Relaxed structures: Ccce AuSn4(010) on Fm-3m BaSe(100)

1 cell of AuSn4(010) on 2 of BaSe(100), with [100] along [001]; the film is strained by +1.4% and +1.2% in the plane and −1.4% along its normal. The learned potential PET-MAD placed the film on the substrate, for up to three pairs of terminations. DFT then relaxed up to 6 Å on each side of the interface, with the rest of the substrate held and the rest of the film rigid, and the same atoms of each slab alone.

The interface (4 Au, 12 Ba, 12 Se and 16 Sn atoms), relaxed in r2SCAN+rVV10:
44
Lattice="4.6734 4.6734 0 -4.6734 4.6734 0 0 0 43.2" pbc="T T F"
Se 0.002 0.005 7.15
Ba -2.334 2.341 7.173
Ba 2.339 2.34 7.173
Se 0.002 4.679 7.15
Ba 0.003 0.005 10.403
Se -2.335 2.343 10.408
Se 2.338 2.343 10.408
Ba 0.003 4.679 10.403
Se 0 0 13.723
Ba -2.337 2.337 13.723
Ba 2.337 2.337 13.723
Se 0 4.673 13.723
Ba 0 0 17.028
Se -2.337 2.337 17.028
Se 2.337 2.337 17.028
Ba 0 4.673 17.028
Ba 2.338 6.999 20.268
Se 0.001 4.662 20.362
Ba -2.335 7 20.368
Se 0.002 9.335 20.362
Se 2.34 6.987 23.4
Se -2.334 6.99 23.629
Ba 0.003 4.651 23.702
Ba 0.003 9.325 23.702
Au 2.348 6.939 26.062
Sn 2.349 4.343 26.973
Sn -2.327 4.864 26.985
Sn 0.235 2.27 27.054
Sn -0.213 6.942 27.056
Sn -0.782 2.273 29.837
Sn 0.808 6.948 29.838
Sn 2.352 3.826 29.861
Sn -2.323 5.405 29.864
Au 0.014 4.611 31.348
Au 0.014 9.284 31.354
Sn -2.319 3.801 32.838
Sn 2.352 5.425 32.841
Sn 0.826 2.277 32.864
Sn -0.784 6.95 32.873
Sn -0.287 2.256 35.663
Sn -2.312 4.304 35.722
Sn 2.33 4.909 35.722
Sn 0.305 6.962 35.681
Au -2.33 6.945 36.036

The strained slab of Ccce AuSn4(010) alone (4 Au and 16 Sn atoms), relaxed in r2SCAN+rVV10:
20
Lattice="4.6734 4.6734 0 -4.6734 4.6734 0 0 0 22.4" pbc="T T F"
Au 2.356 6.936 6.51
Sn 2.361 4.306 6.837
Sn -2.321 4.893 6.836
Sn 0.315 2.267 6.937
Sn -0.275 6.932 6.937
Sn -0.772 2.266 9.736
Sn 2.359 3.791 9.716
Sn -2.316 5.418 9.714
Sn 0.814 6.941 9.736
Au 0.021 4.604 11.208
Au 0.021 9.277 11.213
Sn 0.833 2.269 12.724
Sn -2.312 3.793 12.698
Sn 2.359 5.418 12.701
Sn -0.778 6.943 12.733
Sn -0.281 2.248 15.523
Sn 0.312 6.954 15.541
Sn -2.305 4.296 15.582
Sn 2.336 4.902 15.582
Au -2.323 6.937 15.896
